Relaxed structures from a DFT study of these cases:
- interstitial F in Mo3Si (Pm-3n)
- a neutral Mo vacancy in Mo3Si (Pm-3n)
- F trapped at a vacancy of Mo in Mo3Si (Pm-3n)
- a neutral Si vacancy in Mo3Si (Pm-3n)
- F trapped at a vacancy of Si in Mo3Si (Pm-3n)
- F migration by the interstitial mechanism in Mo3Si (Pm-3n)

They can include metastable forms, forms that only their symmetry keeps from distorting, and reference structures, such as a clean host or a free molecule. Many lattices were held, and may come from another functional. Learned potentials proposed many of the starting structures, and made any amorphous part.

A supercell (1 F, 96 Mo and 31 Si atoms), relaxed in r2SCAN:
128
Lattice="9.778 0 9.778 0 9.778 9.778 0 -9.778 9.778" pbc="T T T"
Mo 1.193 0 2.482
Mo 2.44 -1.224 4.887
Si 0.001 0 4.877
Si 4.881 0 4.887
Mo 2.44 1.225 4.887
Mo -0.001 -2.442 6.111
Mo -0.001 2.442 6.112
Mo 1.23 -4.88 7.331
Si 2.446 -2.44 7.331
Mo 1.227 0 7.333
Mo 3.674 0 7.339
Mo 6.13 0 7.331
Si 2.446 2.441 7.331
Mo 1.23 4.88 7.331
Mo 4.893 -2.44 8.556
Mo 4.893 2.44 8.556
Mo 2.458 -6.099 9.774
Si 0 -4.887 9.772
Si 4.891 -4.884 9.777
Mo 2.441 -3.654 9.778
Mo 2.446 -1.222 9.776
Mo 7.363 -1.211 9.786
Si 4.921 0 9.777
Mo 2.446 1.222 9.776
Mo 7.363 1.211 9.786
Mo 2.441 3.655 9.778
Si 0 4.888 9.772
Si 4.891 4.884 9.777
Mo 2.459 6.099 9.774
Mo 4.89 -2.442 11.001
Mo 4.89 2.443 11
Si 2.438 -7.319 12.228
Mo 1.228 -4.875 12.224
Mo 3.665 -4.885 12.221
Mo 6.113 -4.891 12.222
Si 2.443 -2.439 12.222
Si 7.323 -2.447 12.227
Mo 1.218 0 12.223
Mo 3.662 0.001 12.215
Mo 6.104 0 12.231
Si 2.443 2.44 12.222
Si 7.323 2.448 12.227
Mo 1.228 4.876 12.224
Mo 3.665 4.885 12.221
Mo 6.113 4.892 12.222
Si 2.438 7.32 12.228
Mo 8.529 0.001 12.252
Mo 4.885 -7.332 13.444
Mo 9.771 -2.46 13.444
Mo 4.886 -2.445 13.445
Mo 4.885 2.446 13.445
Mo 9.771 2.461 13.444
Mo 4.885 7.333 13.444
Mo 2.442 -6.107 14.666
Mo 7.331 -6.112 14.668
Si 4.887 -4.89 14.665
Si 9.775 -4.892 14.668
Mo 2.441 -3.665 14.665
Mo 7.331 -3.667 14.668
Mo 2.445 -1.222 14.662
Mo 7.328 -1.224 14.674
Si 4.888 0 14.667
Mo 2.445 1.223 14.662
Mo 7.328 1.225 14.674
Mo 2.441 3.665 14.665
Mo 7.331 3.668 14.668
Si 4.887 4.89 14.666
Si 9.775 4.892 14.668
Mo 2.442 6.108 14.666
Mo 7.331 6.112 14.667
Mo 4.888 -7.333 15.889
Mo 4.885 -2.448 15.889
Mo 4.885 2.448 15.889
Mo 4.888 7.334 15.889
Si 7.334 -7.336 17.115
Mo 3.667 -4.894 17.111
Mo 6.115 -4.89 17.111
Mo 8.555 -4.886 17.111
Si 2.443 -2.449 17.105
Si 7.336 -2.444 17.109
Mo 1.225 0.001 17.065
Mo 3.665 0 17.093
Mo 6.108 0 17.12
Mo 8.555 0 17.11
Si 2.443 2.449 17.105
Si 7.336 2.445 17.109
Mo 3.667 4.895 17.111
Mo 6.115 4.89 17.111
Mo 8.555 4.886 17.111
Si 7.333 7.336 17.115
Mo 9.774 -7.313 18.337
Mo 4.899 -2.447 18.329
Mo 9.774 -2.437 18.334
Mo 4.899 2.448 18.329
Mo 9.774 2.437 18.334
Mo 9.773 7.313 18.337
Mo 2.473 -1.275 19.541
Mo 2.47 1.274 19.541
Mo 7.331 -6.117 19.555
Mo 7.333 -3.672 19.557
Mo 7.324 -1.221 19.555
Si 4.84 0.001 19.555
Si 9.775 0 19.559
Mo 7.324 1.222 19.555
Mo 7.333 3.672 19.557
Mo 7.33 6.117 19.555
F 0.754 -0.003 19.9
Mo 9.755 -7.274 20.786
Mo 4.888 -2.447 20.775
Mo 9.773 -2.44 20.782
Mo 4.887 2.447 20.775
Mo 9.773 2.441 20.782
Mo 9.755 7.275 20.785
Mo 8.553 -4.885 22.001
Si 7.33 -2.441 22.003
Mo 3.646 0 22.015
Mo 6.099 0 21.991
Mo 8.547 0 22.002
Si 7.33 2.441 22.003
Mo 8.553 4.886 22.001
Mo 9.775 -2.439 23.228
Mo 9.775 2.439 23.228
Mo 7.328 -1.221 24.446
Mo 7.328 1.222 24.446
Si 9.766 0 24.459
Mo 9.773 -2.45 25.677
Mo 9.773 2.451 25.677
Mo 8.576 0 26.922

A supercell (1 F, 96 Mo and 31 Si atoms), relaxed in r2SCAN:
128
Lattice="9.778 0 9.778 0 9.778 9.778 0 -9.778 9.778" pbc="T T T"
Mo 1.22 0.027 2.488
Mo 0.002 2.46 3.669
Mo 2.442 -1.219 4.889
Si 0.003 0 4.866
Si 4.886 0 4.891
Mo 2.447 1.231 4.899
Mo -0.001 -2.439 6.108
Mo 0.001 2.444 6.112
Mo 1.226 -4.887 7.331
Si 2.443 -2.442 7.331
Mo 1.226 0.003 7.333
Mo 3.673 0.001 7.34
Mo 6.125 0 7.33
Si 2.446 2.446 7.338
Mo 1.229 4.885 7.331
Mo 0.007 -7.354 8.573
Mo -0.001 -2.442 8.551
Mo 4.885 -2.443 8.557
Mo 4.89 2.445 8.559
Mo 2.451 -6.108 9.775
Si 0 -4.903 9.772
Si 4.886 -4.889 9.777
Mo 2.438 -3.663 9.778
Mo 2.444 -1.221 9.776
Mo 7.314 -1.224 9.774
Si 0.001 -0.003 9.78
Si 4.907 0.006 9.778
Mo 2.442 1.227 9.777
Mo 7.357 1.205 9.786
Mo 2.438 3.672 9.779
Si -0.001 4.911 9.782
Si 4.889 4.89 9.778
Mo 2.46 6.122 9.772
F 0.461 9.323 10.231
Mo 4.881 -2.446 11.002
Mo 4.886 2.446 11.002
Si 2.444 -7.322 12.226
Mo 1.224 -4.881 12.223
Mo 3.662 -4.886 12.223
Mo 6.108 -4.889 12.224
Si 2.439 -2.44 12.219
Si 7.32 -2.446 12.226
Mo 1.221 0.002 12.222
Mo 3.661 0.001 12.216
Mo 6.106 0.003 12.233
Si 2.442 2.447 12.222
Si 7.329 2.452 12.226
Mo 1.219 4.889 12.221
Mo 3.665 4.89 12.221
Mo 6.112 4.891 12.222
Si 2.449 7.328 12.23
Mo 8.526 0.014 12.254
Mo 4.889 -7.333 13.449
Mo 9.77 -2.463 13.433
Mo 4.885 -2.444 13.443
Mo 4.885 2.447 13.446
Mo 4.886 7.334 13.445
Mo 2.444 -6.106 14.668
Mo 7.331 -6.115 14.671
Si 4.888 -4.888 14.668
Si 9.776 -4.891 14.667
Mo 2.442 -3.664 14.663
Mo 7.332 -3.67 14.669
Mo 2.446 -1.223 14.66
Mo 7.33 -1.228 14.674
Si 4.89 0.001 14.666
Mo 2.444 1.222 14.664
Mo 7.333 1.222 14.671
Mo 2.441 3.667 14.665
Mo 7.332 3.667 14.668
Si 4.887 4.89 14.666
Si 9.776 4.891 14.668
Mo 2.443 6.11 14.667
Mo 7.332 6.111 14.664
Mo 4.892 -7.331 15.894
Mo 4.887 -2.447 15.887
Mo 4.887 2.446 15.89
Mo 4.886 7.334 15.891
Si 7.339 -7.34 17.117
Mo 3.668 -4.89 17.112
Mo 6.116 -4.892 17.111
Mo 8.555 -4.891 17.111
Si 2.445 -2.444 17.099
Si 7.337 -2.446 17.11
Mo 1.224 0.008 17.09
Mo 3.668 -0.004 17.095
Mo 6.11 -0.002 17.114
Mo 8.556 0.004 17.11
Si 2.445 2.448 17.105
Si 7.331 2.445 17.111
Mo 3.665 4.892 17.111
Mo 6.113 4.89 17.111
Mo 8.553 4.885 17.112
Si 7.326 7.332 17.109
Mo 4.901 -2.448 18.327
Mo 4.892 2.444 18.335
Mo 9.774 2.445 18.336
Mo 9.764 7.303 18.306
Mo 2.49 -1.225 19.53
Mo 2.471 1.25 19.542
Mo 7.333 -6.124 19.556
Mo 7.338 -3.676 19.555
Mo 7.331 -1.225 19.554
Si 4.861 -0.003 19.556
Mo 7.33 1.221 19.553
Mo 7.333 3.668 19.558
Mo 7.32 6.109 19.56
Mo 9.77 -7.311 20.782
Mo 4.888 -2.443 20.775
Mo 9.775 -2.443 20.778
Mo 4.893 2.447 20.784
Mo 9.774 2.444 20.782
Mo 9.749 7.286 20.78
Mo 8.553 -4.885 22
Si 7.33 -2.442 22
Mo 3.653 0.006 22.022
Mo 6.106 0 21.993
Mo 8.549 0.001 22.001
Si 7.33 2.439 22.004
Mo 8.546 4.877 22.005
Mo 9.776 -2.438 23.219
Mo 9.775 2.439 23.231
Mo 7.33 -1.224 24.445
Mo 7.331 1.22 24.449
Si 9.771 0 24.462
Mo 9.773 -2.453 25.665
Mo 9.776 2.446 25.682
Mo 8.572 -0.006 26.917
